Relaxed structures from a DFT study of the 180° domain wall on (11-20) in wurtzite CdSe

They can include metastable forms and reference structures, such as a clean host or a free molecule. Learned potentials proposed many of the starting structures, and made any amorphous part.

The unit cell (CdSe), relaxed in r2SCAN+rVV10:
{"group": "P6_3mc", "cell": {"a": 4.187, "c": 7.245}, "sites": [["Cd", "2b", "1/3", "2/3", 0.0688], ["Se", "2b", "1/3", "2/3", 0.4312]]}

The unit cell (CdSe), relaxed in LDA:
{"group": "P6_3mc", "cell": {"a": 4.121, "c": 7.137}, "sites": [["Cd", "2b", "1/3", "2/3", 0.0689], ["Se", "2b", "1/3", "2/3", 0.4311]]}

The unit cell (CdSe), relaxed in HSE06:
{"group": "P6_3mc", "cell": {"a": 4.218, "c": 7.272}, "sites": [["Cd", "2b", "1/3", "2/3", 0.0679], ["Se", "2b", "1/3", "2/3", 0.4321]]}

The unit cell (CdSe), relaxed in r2SCAN:
{"group": "P6_3mc", "cell": {"a": 4.21, "c": 7.271}, "sites": [["Cd", "2b", "1/3", "2/3", 0.0684], ["Se", "2b", "1/3", "2/3", 0.4316]]}

The unit cell (CdSe), relaxed in PBEsol:
{"group": "P6_3mc", "cell": {"a": 4.174, "c": 7.215}, "sites": [["Cd", "2b", "1/3", "2/3", 0.0685], ["Se", "2b", "1/3", "2/3", 0.4315]]}
